Relaxed structures from a DFT study of the reaction Sc (adatom) + Ga (top layer) → Sc (top layer) + Ga (adatom) (incorporation of an adatom) on clean GaN(10-10)

They can include metastable forms and reference structures, such as a clean host or a free molecule. Learned potentials proposed many of the starting structures, and made any amorphous part.

A slab (Ga48H16N48Sc, net moment 1 μB), relaxed in r2SCAN+rVV10 with the first 48 atoms held:
113
Lattice="12.7076 0 0 0 10.3482 0 0 0 22.5" pbc="T T F"
H 0 4.658 6
H 3.177 4.658 6
H 6.354 4.658 6
H 9.531 4.658 6
H 0 9.832 6
H 3.177 9.832 6
H 6.354 9.832 6
H 9.531 9.832 6
H 0 2.281 6.529
H 3.177 2.281 6.529
H 6.354 2.281 6.529
H 9.531 2.281 6.529
H 0 7.455 6.529
H 3.177 7.455 6.529
H 6.354 7.455 6.529
H 9.531 7.455 6.529
Ga 0 0 7.483
Ga 3.177 0 7.483
Ga 6.354 0 7.483
Ga 9.531 0 7.483
N 0 1.949 7.483
N 3.177 1.949 7.483
N 6.354 1.949 7.483
N 9.531 1.949 7.483
Ga 0 5.174 7.483
Ga 3.177 5.174 7.483
Ga 6.354 5.174 7.483
Ga 9.531 5.174 7.483
N 0 7.123 7.483
N 3.177 7.123 7.483
N 6.354 7.123 7.483
N 9.531 7.123 7.483
Ga 1.589 2.587 8.4
Ga 4.765 2.587 8.4
Ga 7.942 2.587 8.4
Ga 11.119 2.587 8.4
N 1.589 4.536 8.4
N 4.765 4.536 8.4
N 7.942 4.536 8.4
N 11.119 4.536 8.4
Ga 1.589 7.761 8.4
Ga 4.765 7.761 8.4
Ga 7.942 7.761 8.4
Ga 11.119 7.761 8.4
N 1.589 9.71 8.4
N 4.765 9.71 8.4
N 7.942 9.71 8.4
N 11.119 9.71 8.4
N 1.607 1.934 10.238
N 4.75 1.92 10.203
N 7.947 1.928 10.211
N 11.118 1.931 10.231
Ga 4.736 5.143 10.215
Ga 7.961 5.148 10.213
N 1.601 7.097 10.229
N 4.762 7.097 10.214
N 7.946 7.101 10.214
N 11.117 7.095 10.229
Ga 4.754 10.31 10.241
Ga 7.947 10.315 10.238
Ga 11.124 10.307 10.248
Ga 1.589 5.131 10.256
Ga 11.113 5.131 10.265
Ga 1.596 10.312 10.251
Ga 6.325 2.534 11.107
Ga 0.014 2.583 11.116
Ga 9.521 2.584 11.11
N 6.357 4.485 11.065
Ga 0.011 7.757 11.113
Ga 6.341 7.799 11.087
Ga 9.527 7.76 11.114
N 6.356 9.713 11.133
Ga 3.215 2.568 11.182
N 3.188 4.515 11.18
N 9.497 4.526 11.219
N 12.701 4.522 11.184
Ga 3.198 7.768 11.152
N 0.002 9.695 11.164
N 3.177 9.702 11.169
N 9.532 9.698 11.167
Ga 6.35 5.197 12.797
N 6.323 1.892 12.93
N 6.383 7.101 12.915
N 0.006 1.909 13.012
N 9.514 1.932 13.016
N 0.001 7.074 13.012
N 3.198 7.075 13.015
N 9.519 7.068 13.026
N 3.241 1.917 13.059
Ga 3.164 5.14 13.066
Ga 9.494 5.132 13.142
Ga 12.703 5.128 13.113
Ga 0.011 10.304 13.089
Ga 3.204 10.296 13.108
Ga 6.333 10.292 13.06
Ga 9.528 10.314 13.085
Ga 7.874 2.648 13.632
Ga 11.126 2.721 13.643
Ga 1.611 7.893 13.64
Ga 7.928 7.924 13.629
Ga 11.122 7.902 13.638
Ga 1.629 2.697 13.652
N 1.598 4.498 13.905
N 11.088 4.513 13.93
N 4.837 4.61 13.856
Ga 4.807 7.787 13.917
N 4.781 9.635 13.863
N 1.593 9.685 13.892
N 7.938 9.711 13.885
N 11.117 9.695 13.885
N 7.787 4.506 14.029
Ga 4.824 2.465 14.163
Sc 6.053 4.573 15.327

A slab (Ga48H16N48Sc, net moment 1 μB), relaxed in r2SCAN+rVV10 with the first 48 atoms held:
113
Lattice="12.7076 0 0 0 10.3482 0 0 0 22.5" pbc="T T F"
H 0 4.658 6
H 3.177 4.658 6
H 6.354 4.658 6
H 9.531 4.658 6
H 0 9.832 6
H 3.177 9.832 6
H 6.354 9.832 6
H 9.531 9.832 6
H 0 2.281 6.529
H 3.177 2.281 6.529
H 6.354 2.281 6.529
H 9.531 2.281 6.529
H 0 7.455 6.529
H 3.177 7.455 6.529
H 6.354 7.455 6.529
H 9.531 7.455 6.529
Ga 0 0 7.483
Ga 3.177 0 7.483
Ga 6.354 0 7.483
Ga 9.531 0 7.483
N 0 1.949 7.483
N 3.177 1.949 7.483
N 6.354 1.949 7.483
N 9.531 1.949 7.483
Ga 0 5.174 7.483
Ga 3.177 5.174 7.483
Ga 6.354 5.174 7.483
Ga 9.531 5.174 7.483
N 0 7.123 7.483
N 3.177 7.123 7.483
N 6.354 7.123 7.483
N 9.531 7.123 7.483
Ga 1.589 2.587 8.4
Ga 4.765 2.587 8.4
Ga 7.942 2.587 8.4
Ga 11.119 2.587 8.4
N 1.589 4.536 8.4
N 4.765 4.536 8.4
N 7.942 4.536 8.4
N 11.119 4.536 8.4
Ga 1.589 7.761 8.4
Ga 4.765 7.761 8.4
Ga 7.942 7.761 8.4
Ga 11.119 7.761 8.4
N 1.589 9.71 8.4
N 4.765 9.71 8.4
N 7.942 9.71 8.4
N 11.119 9.71 8.4
N 1.584 1.928 10.211
N 4.781 1.92 10.203
N 7.924 1.934 10.238
N 11.12 1.931 10.231
Ga 1.569 5.148 10.213
Ga 4.795 5.143 10.215
N 1.585 7.101 10.214
N 4.769 7.097 10.214
N 7.93 7.097 10.229
N 11.121 7.095 10.229
Ga 1.584 10.315 10.238
Ga 4.777 10.31 10.241
Ga 11.115 10.307 10.248
Ga 7.942 5.131 10.256
Ga 11.126 5.131 10.265
Ga 7.934 10.312 10.251
Ga 3.206 2.534 11.107
Ga 0.01 2.584 11.11
Ga 9.517 2.583 11.116
N 3.174 4.485 11.065
Ga 0.004 7.76 11.114
Ga 3.19 7.799 11.087
Ga 9.52 7.757 11.113
N 3.175 9.713 11.132
Ga 6.316 2.568 11.182
N 0.034 4.526 11.219
N 6.342 4.515 11.18
N 9.538 4.522 11.184
Ga 6.333 7.768 11.152
N -0.001 9.698 11.167
N 6.353 9.702 11.169
N 9.529 9.695 11.164
Ga 3.181 5.197 12.797
N 3.208 1.892 12.93
N 3.148 7.101 12.915
N 0.017 1.933 13.016
N 9.525 1.909 13.012
N 0.012 7.068 13.026
N 6.332 7.075 13.015
N 9.53 7.074 13.012
N 6.29 1.917 13.059
Ga 0.037 5.132 13.142
Ga 6.367 5.139 13.067
Ga 9.535 5.128 13.113
Ga 0.003 10.314 13.085
Ga 3.198 10.292 13.06
Ga 6.327 10.296 13.108
Ga 9.52 10.304 13.089
Ga 1.657 2.648 13.633
Ga 11.112 2.721 13.643
Ga 1.604 7.924 13.629
Ga 7.919 7.892 13.64
Ga 11.117 7.902 13.638
Ga 7.902 2.697 13.652
N 7.933 4.498 13.905
N 11.15 4.513 13.93
N 4.693 4.609 13.857
Ga 4.724 7.787 13.917
N 4.75 9.635 13.863
N 1.593 9.711 13.885
N 7.938 9.685 13.892
N 11.122 9.695 13.885
N 1.744 4.507 14.029
Ga 4.707 2.465 14.163
Sc 3.477 4.573 15.327

A slab (Ga48H16N48Sc, net moment 1 μB), relaxed in r2SCAN+rVV10 with the first 48 atoms held:
113
Lattice="12.7076 0 0 0 10.3482 0 0 0 22.5" pbc="T T F"
H 0 4.658 6
H 3.177 4.658 6
H 6.354 4.658 6
H 9.531 4.658 6
H 0 9.832 6
H 3.177 9.832 6
H 6.354 9.832 6
H 9.531 9.832 6
H 0 2.281 6.529
H 3.177 2.281 6.529
H 6.354 2.281 6.529
H 9.531 2.281 6.529
H 0 7.455 6.529
H 3.177 7.455 6.529
H 6.354 7.455 6.529
H 9.531 7.455 6.529
Ga 0 0 7.483
Ga 3.177 0 7.483
Ga 6.354 0 7.483
Ga 9.531 0 7.483
N 0 1.949 7.483
N 3.177 1.949 7.483
N 6.354 1.949 7.483
N 9.531 1.949 7.483
Ga 0 5.174 7.483
Ga 3.177 5.174 7.483
Ga 6.354 5.174 7.483
Ga 9.531 5.174 7.483
N 0 7.123 7.483
N 3.177 7.123 7.483
N 6.354 7.123 7.483
N 9.531 7.123 7.483
Ga 1.589 2.587 8.4
Ga 4.765 2.587 8.4
Ga 7.942 2.587 8.4
Ga 11.119 2.587 8.4
N 1.589 4.536 8.4
N 4.765 4.536 8.4
N 7.942 4.536 8.4
N 11.119 4.536 8.4
Ga 1.589 7.761 8.4
Ga 4.765 7.761 8.4
Ga 7.942 7.761 8.4
Ga 11.119 7.761 8.4
N 1.589 9.71 8.4
N 4.765 9.71 8.4
N 7.942 9.71 8.4
N 11.119 9.71 8.4
N 1.6 1.932 10.228
N 4.782 1.936 10.237
N 7.932 1.936 10.24
N 11.103 1.939 10.23
Ga 1.591 5.132 10.246
Ga 7.952 5.106 10.248
Ga 11.12 5.133 10.246
N 1.589 7.107 10.225
N 4.746 7.071 10.206
N 7.961 7.077 10.208
N 11.119 7.109 10.223
Ga 4.72 10.34 10.195
Ga 7.982 10.341 10.201
Ga 4.765 5.1 10.251
Ga 1.588 10.321 10.259
Ga 11.115 10.33 10.258
N 6.351 9.608 10.966
Ga 12.705 2.592 11.109
Ga 6.352 7.67 11.051
Ga -0.001 7.776 11.105
Ga 3.179 7.762 11.106
Ga 9.531 7.774 11.103
Ga 3.199 2.59 11.154
Ga 6.368 2.581 11.229
Ga 9.501 2.6 11.188
N 0.003 4.533 11.162
N 3.173 4.527 11.164
N 6.361 4.516 11.174
N 9.539 4.538 11.163
N 3.196 9.704 11.2
N 9.508 9.716 11.202
N 12.705 9.712 11.184
Ga 6.287 10.238 12.684
N 0.005 1.93 13.009
N 3.175 1.936 13.024
N 9.513 1.976 13.046
N 3.187 7.106 13.005
N 6.347 7.102 12.967
N 9.525 7.127 12.995
N 12.704 7.11 12.996
Ga 3.18 0.014 13.124
Ga 9.517 0.06 13.115
N 6.312 1.791 13.05
Ga 3.202 5.128 13.083
Ga 6.381 5.088 13.101
Ga 9.518 5.141 13.076
Ga 0.004 5.156 13.084
Ga 12.702 10.34 13.117
Ga 1.59 2.759 13.638
Ga 11.116 2.76 13.631
Ga 1.587 7.916 13.632
Ga 4.772 7.9 13.635
Ga 7.929 7.893 13.618
Ga 11.117 7.933 13.629
N 4.777 4.521 13.866
N 1.596 4.554 13.889
N 7.966 4.595 13.917
N 11.125 4.558 13.886
N 1.599 9.704 13.919
N 4.865 9.735 13.945
N 7.817 9.739 13.914
N 11.089 9.721 13.918
Ga 4.749 2.676 13.961
Ga 8.045 2.775 14.337
Sc 6.522 0.713 14.995

A slab (Ga48H16N48Sc, net moment 1 μB), relaxed in r2SCAN+rVV10 with the first 48 atoms held:
113
Lattice="12.7076 0 0 0 10.3482 0 0 0 22.5" pbc="T T F"
H 0 4.658 6
H 3.177 4.658 6
H 6.354 4.658 6
H 9.531 4.658 6
H 0 9.832 6
H 3.177 9.832 6
H 6.354 9.832 6
H 9.531 9.832 6
H 0 2.281 6.529
H 3.177 2.281 6.529
H 6.354 2.281 6.529
H 9.531 2.281 6.529
H 0 7.455 6.529
H 3.177 7.455 6.529
H 6.354 7.455 6.529
H 9.531 7.455 6.529
Ga 0 0 7.483
Ga 3.177 0 7.483
Ga 6.354 0 7.483
Ga 9.531 0 7.483
N 0 1.949 7.483
N 3.177 1.949 7.483
N 6.354 1.949 7.483
N 9.531 1.949 7.483
Ga 0 5.174 7.483
Ga 3.177 5.174 7.483
Ga 6.354 5.174 7.483
Ga 9.531 5.174 7.483
N 0 7.123 7.483
N 3.177 7.123 7.483
N 6.354 7.123 7.483
N 9.531 7.123 7.483
Ga 1.589 2.587 8.4
Ga 4.765 2.587 8.4
Ga 7.942 2.587 8.4
Ga 11.119 2.587 8.4
N 1.589 4.536 8.4
N 4.765 4.536 8.4
N 7.942 4.536 8.4
N 11.119 4.536 8.4
Ga 1.589 7.761 8.4
Ga 4.765 7.761 8.4
Ga 7.942 7.761 8.4
Ga 11.119 7.761 8.4
N 1.589 9.71 8.4
N 4.765 9.71 8.4
N 7.942 9.71 8.4
N 11.119 9.71 8.4
N 1.577 1.932 10.228
N 4.782 1.938 10.231
N 7.952 1.936 10.24
N 11.103 1.936 10.237
Ga 1.587 5.132 10.247
Ga 4.765 5.133 10.246
Ga 7.933 5.106 10.248
N 1.588 7.107 10.225
N 4.766 7.109 10.223
N 7.923 7.077 10.208
N 11.139 7.07 10.206
Ga 7.902 10.341 10.201
Ga 11.165 10.34 10.195
Ga 11.119 5.1 10.251
Ga 1.59 10.321 10.259
Ga 4.769 10.33 10.258
N 9.534 9.608 10.966
Ga 3.18 2.591 11.11
Ga 9.533 7.67 11.051
Ga 3.178 7.776 11.105
Ga 6.353 7.775 11.103
Ga 12.706 7.762 11.106
Ga 6.383 2.6 11.188
Ga 9.517 2.581 11.229
Ga 12.686 2.59 11.154
N 0.004 4.527 11.165
N 3.174 4.533 11.162
N 6.345 4.538 11.163
N 9.524 4.516 11.174
N 3.18 9.712 11.185
N 6.377 9.716 11.202
N 12.688 9.704 11.2
Ga 9.598 10.237 12.684
N 9.573 1.789 13.05
N 0.002 1.935 13.025
N 3.171 1.93 13.009
N 6.371 1.976 13.047
N 3.18 7.11 12.996
N 6.359 7.127 12.995
N 9.537 7.102 12.967
N 12.698 7.105 13.005
Ga 12.705 0.013 13.124
Ga 6.368 0.06 13.115
Ga 6.366 5.141 13.076
Ga 9.504 5.088 13.101
Ga 12.682 5.127 13.081
Ga 3.173 5.156 13.084
Ga 3.183 10.339 13.116
Ga 1.586 2.759 13.638
Ga 4.768 2.76 13.631
Ga 1.59 7.915 13.632
Ga 4.767 7.934 13.629
Ga 7.955 7.893 13.618
Ga 11.112 7.899 13.635
N 11.107 4.52 13.866
N 1.581 4.554 13.889
N 4.759 4.558 13.886
N 7.918 4.596 13.918
N 1.578 9.704 13.92
N 4.795 9.722 13.919
N 8.068 9.739 13.913
N 11.02 9.733 13.945
Ga 11.133 2.675 13.96
Ga 7.838 2.777 14.34
Sc 9.362 0.714 14.993

A slab (Ga48H16N48Sc, net moment 1 μB), relaxed in r2SCAN+rVV10 with the first 48 atoms held:
113
Lattice="12.7076 0 0 0 10.3482 0 0 0 22.5" pbc="T T F"
H 0 4.658 6
H 3.177 4.658 6
H 6.354 4.658 6
H 9.531 4.658 6
H 0 9.832 6
H 3.177 9.832 6
H 6.354 9.832 6
H 9.531 9.832 6
H 0 2.281 6.529
H 3.177 2.281 6.529
H 6.354 2.281 6.529
H 9.531 2.281 6.529
H 0 7.455 6.529
H 3.177 7.455 6.529
H 6.354 7.455 6.529
H 9.531 7.455 6.529
Ga 0 0 7.483
Ga 3.177 0 7.483
Ga 6.354 0 7.483
Ga 9.531 0 7.483
N 0 1.949 7.483
N 3.177 1.949 7.483
N 6.354 1.949 7.483
N 9.531 1.949 7.483
Ga 0 5.174 7.483
Ga 3.177 5.174 7.483
Ga 6.354 5.174 7.483
Ga 9.531 5.174 7.483
N 0 7.123 7.483
N 3.177 7.123 7.483
N 6.354 7.123 7.483
N 9.531 7.123 7.483
Ga 1.589 2.587 8.4
Ga 4.765 2.587 8.4
Ga 7.942 2.587 8.4
Ga 11.119 2.587 8.4
N 1.589 4.536 8.4
N 4.765 4.536 8.4
N 7.942 4.536 8.4
N 11.119 4.536 8.4
Ga 1.589 7.761 8.4
Ga 4.765 7.761 8.4
Ga 7.942 7.761 8.4
Ga 11.119 7.761 8.4
N 1.589 9.71 8.4
N 4.765 9.71 8.4
N 7.942 9.71 8.4
N 11.119 9.71 8.4
N 1.597 1.928 10.22
N 4.766 1.922 10.218
N 7.934 1.928 10.22
N 11.119 1.923 10.217
Ga 1.589 5.138 10.243
Ga 4.765 5.142 10.231
Ga 7.942 5.139 10.243
Ga 11.119 5.134 10.249
N 1.598 7.1 10.224
N 4.765 7.096 10.215
N 7.932 7.1 10.224
N 11.119 7.098 10.222
Ga 1.59 10.309 10.244
Ga 4.765 10.308 10.239
Ga 7.941 10.309 10.244
Ga 11.119 10.304 10.245
Ga 0.002 2.584 11.096
Ga 3.195 2.576 11.131
Ga 6.336 2.576 11.131
Ga 9.529 2.584 11.096
Ga 0.006 7.759 11.104
Ga 3.199 7.758 11.138
Ga 6.332 7.758 11.138
Ga 9.525 7.759 11.105
N 0.004 4.521 11.17
N 3.189 4.517 11.16
N 6.342 4.517 11.16
N 9.527 4.521 11.169
N 0.001 9.696 11.161
N 3.181 9.695 11.154
N 6.35 9.695 11.154
N 9.529 9.696 11.161
N 3.159 1.908 12.989
N 6.372 1.908 12.989
N 9.542 1.902 12.988
N 12.696 1.902 12.988
Ga 3.175 5.138 13.025
Ga 6.356 5.138 13.025
N 3.202 7.092 12.999
N 6.329 7.092 12.999
N 9.533 7.078 12.998
N 12.705 7.078 12.997
Ga 0 5.138 13.093
Ga 9.53 5.138 13.093
Ga 0.002 10.3 13.085
Ga 3.175 10.279 13.056
Ga 6.356 10.279 13.056
Ga 9.528 10.3 13.085
Ga 1.571 2.726 13.601
Ga 7.96 2.726 13.6
Ga 11.119 2.727 13.629
Ga 1.602 7.886 13.624
Ga 7.929 7.886 13.624
Ga 11.119 7.902 13.634
N 1.609 4.519 13.895
N 7.923 4.518 13.894
N 11.119 4.516 13.901
N 1.59 9.68 13.886
N 7.941 9.68 13.887
N 11.119 9.692 13.892
N 4.765 9.757 13.933
N 4.766 4.465 13.952
Ga 4.765 7.854 13.999
Sc 4.765 2.42 14.131
Ga 4.765 5.596 15.608

A slab (Ga48H16N48Sc, net moment 1 μB), relaxed in r2SCAN+rVV10 with the first 48 atoms held:
113
Lattice="12.7076 0 0 0 10.3482 0 0 0 22.5" pbc="T T F"
H 0 4.658 6
H 3.177 4.658 6
H 6.354 4.658 6
H 9.531 4.658 6
H 0 9.832 6
H 3.177 9.832 6
H 6.354 9.832 6
H 9.531 9.832 6
H 0 2.281 6.529
H 3.177 2.281 6.529
H 6.354 2.281 6.529
H 9.531 2.281 6.529
H 0 7.455 6.529
H 3.177 7.455 6.529
H 6.354 7.455 6.529
H 9.531 7.455 6.529
Ga 0 0 7.483
Ga 3.177 0 7.483
Ga 6.354 0 7.483
Ga 9.531 0 7.483
N 0 1.949 7.483
N 3.177 1.949 7.483
N 6.354 1.949 7.483
N 9.531 1.949 7.483
Ga 0 5.174 7.483
Ga 3.177 5.174 7.483
Ga 6.354 5.174 7.483
Ga 9.531 5.174 7.483
N 0 7.123 7.483
N 3.177 7.123 7.483
N 6.354 7.123 7.483
N 9.531 7.123 7.483
Ga 1.589 2.587 8.4
Ga 4.765 2.587 8.4
Ga 7.942 2.587 8.4
Ga 11.119 2.587 8.4
N 1.589 4.536 8.4
N 4.765 4.536 8.4
N 7.942 4.536 8.4
N 11.119 4.536 8.4
Ga 1.589 7.761 8.4
Ga 4.765 7.761 8.4
Ga 7.942 7.761 8.4
Ga 11.119 7.761 8.4
N 1.589 9.71 8.4
N 4.765 9.71 8.4
N 7.942 9.71 8.4
N 11.119 9.71 8.4
N 1.597 1.93 10.22
N 4.764 1.923 10.223
N 7.932 1.928 10.217
N 11.121 1.92 10.215
Ga 4.763 5.14 10.239
Ga 7.939 5.142 10.234
Ga 11.123 5.142 10.241
N 1.59 7.095 10.223
N 4.776 7.099 10.221
N 7.941 7.097 10.219
N 11.11 7.102 10.223
Ga 1.589 10.312 10.242
Ga 4.767 10.306 10.242
Ga 7.942 10.31 10.241
Ga 11.118 10.301 10.246
Ga 1.591 5.131 10.251
Ga 0.002 2.583 11.094
Ga 3.194 2.593 11.136
Ga 6.336 2.577 11.133
Ga 9.529 2.567 11.088
Ga 3.185 7.744 11.11
Ga 6.372 7.758 11.142
Ga 9.508 7.773 11.134
Ga 12.704 7.759 11.104
N 3.185 4.532 11.175
N 6.36 4.518 11.163
N 9.521 4.508 11.156
N 12.704 4.521 11.172
N 0.003 9.696 11.162
N 3.178 9.683 11.152
N 6.354 9.694 11.153
N 9.528 9.707 11.161
N 3.138 1.908 12.98
N 6.399 1.907 12.989
N 9.545 1.901 12.99
N 12.687 1.902 12.985
Ga 6.273 5.139 13.025
Ga 9.571 5.17 13.01
N 0.004 7.079 12.997
N 3.197 7.079 13.02
N 6.335 7.09 13.003
N 9.526 7.091 12.98
Ga 3.148 10.313 13.041
Ga 0.004 5.14 13.095
Ga 3.212 5.105 13.104
Ga 6.412 10.284 13.055
Ga 9.509 10.27 13.096
Ga 12.701 10.3 13.085
Ga 1.563 2.729 13.597
Ga 7.968 2.705 13.595
Ga 11.12 2.731 13.626
Ga 1.595 7.893 13.633
Ga 11.11 7.895 13.624
Ga 4.775 7.958 13.639
N 4.781 4.389 13.894
N 1.595 4.515 13.9
N 7.941 4.537 13.918
N 11.104 4.524 13.904
N 1.587 9.686 13.892
N 7.944 9.65 13.903
N 11.118 9.686 13.891
N 4.767 9.776 13.895
Ga 7.94 7.789 13.989
Sc 4.761 2.459 14.125
Ga 7.914 5.607 15.638

A slab (Ga48H16N48Sc, net moment 1 μB), relaxed in r2SCAN+rVV10 with the first 48 atoms held:
113
Lattice="12.7076 0 0 0 10.3482 0 0 0 22.5" pbc="T T F"
H 0 4.658 6
H 3.177 4.658 6
H 6.354 4.658 6
H 9.531 4.658 6
H 0 9.832 6
H 3.177 9.832 6
H 6.354 9.832 6
H 9.531 9.832 6
H 0 2.281 6.529
H 3.177 2.281 6.529
H 6.354 2.281 6.529
H 9.531 2.281 6.529
H 0 7.455 6.529
H 3.177 7.455 6.529
H 6.354 7.455 6.529
H 9.531 7.455 6.529
Ga 0 0 7.483
Ga 3.177 0 7.483
Ga 6.354 0 7.483
Ga 9.531 0 7.483
N 0 1.949 7.483
N 3.177 1.949 7.483
N 6.354 1.949 7.483
N 9.531 1.949 7.483
Ga 0 5.174 7.483
Ga 3.177 5.174 7.483
Ga 6.354 5.174 7.483
Ga 9.531 5.174 7.483
N 0 7.123 7.483
N 3.177 7.123 7.483
N 6.354 7.123 7.483
N 9.531 7.123 7.483
Ga 1.589 2.587 8.4
Ga 4.765 2.587 8.4
Ga 7.942 2.587 8.4
Ga 11.119 2.587 8.4
N 1.589 4.536 8.4
N 4.765 4.536 8.4
N 7.942 4.536 8.4
N 11.119 4.536 8.4
Ga 1.589 7.761 8.4
Ga 4.765 7.761 8.4
Ga 7.942 7.761 8.4
Ga 11.119 7.761 8.4
N 1.589 9.71 8.4
N 4.765 9.71 8.4
N 7.942 9.71 8.4
N 11.119 9.71 8.4
N 1.599 1.93 10.224
N 4.772 1.928 10.221
N 7.935 1.931 10.213
N 11.106 1.927 10.222
Ga 1.592 5.125 10.249
Ga 4.764 5.125 10.243
Ga 7.941 5.125 10.245
Ga 11.119 5.125 10.247
N 1.59 7.096 10.223
N 4.762 7.094 10.218
N 7.943 7.094 10.219
N 11.122 7.096 10.221
Ga 1.59 10.318 10.246
Ga 4.761 10.322 10.236
Ga 7.942 10.328 10.227
Ga 11.123 10.317 10.241
Ga 3.203 2.586 11.15
Ga 9.502 2.592 11.134
Ga 12.705 2.579 11.1
Ga 6.35 7.734 11.099
Ga 9.531 7.747 11.096
Ga 0.002 7.762 11.104
Ga 3.179 7.752 11.109
N 6.363 9.673 11.144
Ga 6.355 2.604 11.154
N 0.001 4.518 11.163
N 3.18 4.526 11.167
N 6.352 4.539 11.158
N 9.53 4.527 11.161
N 3.183 9.689 11.165
N 9.519 9.687 11.159
N 12.705 9.698 11.171
Ga 6.343 0.002 12.974
N 3.148 1.907 13.003
N 6.389 1.916 12.95
N 9.528 1.91 12.993
N 12.691 1.901 12.995
N -0.001 7.079 12.994
N 3.199 7.08 13.013
N 6.339 7.081 13.012
N 9.527 7.078 12.996
Ga 9.573 10.333 13.018
Ga 0 5.13 13.083
Ga 3.216 5.1 13.088
Ga 6.346 5.068 13.088
Ga 9.504 5.1 13.09
Ga 0 10.307 13.1
Ga 3.148 10.323 13.064
Ga 1.57 2.734 13.605
Ga 11.107 2.729 13.626
Ga 7.937 7.85 13.626
Ga 1.595 7.883 13.633
Ga 4.766 7.946 13.643
Ga 11.121 7.891 13.632
Ga 7.944 2.629 13.945
N 4.771 4.408 13.877
N 1.596 4.525 13.887
N 7.935 4.493 13.892
N 11.117 4.521 13.887
N 1.588 9.674 13.904
N 7.943 9.689 13.922
N 11.104 9.684 13.907
N 4.785 9.762 13.911
Sc 4.809 2.492 14.133
Ga 7.88 0.369 15.659

A slab (Ga48H16N48Sc, net moment 1 μB), relaxed in r2SCAN+rVV10 with the first 48 atoms held:
113
Lattice="12.7076 0 0 0 10.3482 0 0 0 22.5" pbc="T T F"
H 0 4.658 6
H 3.177 4.658 6
H 6.354 4.658 6
H 9.531 4.658 6
H 0 9.832 6
H 3.177 9.832 6
H 6.354 9.832 6
H 9.531 9.832 6
H 0 2.281 6.529
H 3.177 2.281 6.529
H 6.354 2.281 6.529
H 9.531 2.281 6.529
H 0 7.455 6.529
H 3.177 7.455 6.529
H 6.354 7.455 6.529
H 9.531 7.455 6.529
Ga 0 0 7.483
Ga 3.177 0 7.483
Ga 6.354 0 7.483
Ga 9.531 0 7.483
N 0 1.949 7.483
N 3.177 1.949 7.483
N 6.354 1.949 7.483
N 9.531 1.949 7.483
Ga 0 5.174 7.483
Ga 3.177 5.174 7.483
Ga 6.354 5.174 7.483
Ga 9.531 5.174 7.483
N 0 7.123 7.483
N 3.177 7.123 7.483
N 6.354 7.123 7.483
N 9.531 7.123 7.483
Ga 1.589 2.587 8.4
Ga 4.765 2.587 8.4
Ga 7.942 2.587 8.4
Ga 11.119 2.587 8.4
N 1.589 4.536 8.4
N 4.765 4.536 8.4
N 7.942 4.536 8.4
N 11.119 4.536 8.4
Ga 1.589 7.761 8.4
Ga 4.765 7.761 8.4
Ga 7.942 7.761 8.4
Ga 11.119 7.761 8.4
N 1.589 9.71 8.4
N 4.765 9.71 8.4
N 7.942 9.71 8.4
N 11.119 9.71 8.4
N 1.598 1.928 10.221
N 4.765 1.926 10.223
N 7.933 1.928 10.221
N 11.119 1.92 10.217
Ga 1.59 5.134 10.246
Ga 4.765 5.132 10.242
Ga 7.941 5.134 10.246
Ga 11.119 5.132 10.247
N 1.595 7.099 10.224
N 4.765 7.095 10.215
N 7.936 7.099 10.224
N 11.119 7.099 10.223
Ga 1.584 10.315 10.237
Ga 4.765 10.317 10.23
Ga 7.947 10.315 10.237
Ga 11.119 10.305 10.25
Ga 0.002 2.582 11.098
Ga 3.195 2.596 11.141
Ga 6.336 2.596 11.141
Ga 9.528 2.582 11.098
Ga 3.195 7.743 11.128
Ga 6.336 7.743 11.128
Ga 0.005 7.76 11.105
Ga 9.526 7.76 11.105
N 3.181 9.685 11.14
N 6.35 9.684 11.141
N 0.001 4.52 11.164
N 3.179 4.53 11.162
N 6.352 4.53 11.162
N 9.53 4.52 11.164
N 0.004 9.697 11.172
N 9.527 9.697 11.172
N 3.145 1.908 12.989
N 6.386 1.908 12.989
N 9.547 1.897 12.991
N 12.691 1.897 12.991
N 0.001 7.08 12.998
N 3.2 7.082 13.006
N 6.331 7.082 13.006
N 9.529 7.08 12.998
Ga 3.126 10.322 12.989
Ga 6.405 10.322 12.989
Ga 0.002 5.135 13.086
Ga 3.202 5.112 13.079
Ga 6.329 5.112 13.079
Ga 9.529 5.135 13.086
Ga 0 10.3 13.099
Ga 9.531 10.3 13.099
Ga 1.565 2.73 13.603
Ga 7.965 2.73 13.602
Ga 11.119 2.731 13.631
Ga 1.602 7.879 13.631
Ga 7.929 7.879 13.631
Ga 11.119 7.894 13.637
N 4.765 9.752 13.833
N 4.765 4.42 13.867
N 1.595 4.518 13.889
N 7.936 4.518 13.889
N 11.119 4.521 13.894
Ga 4.765 7.786 13.897
N 1.605 9.677 13.902
N 7.926 9.677 13.902
N 11.119 9.683 13.906
Sc 4.765 2.519 14.148
Ga 4.763 9.738 15.811
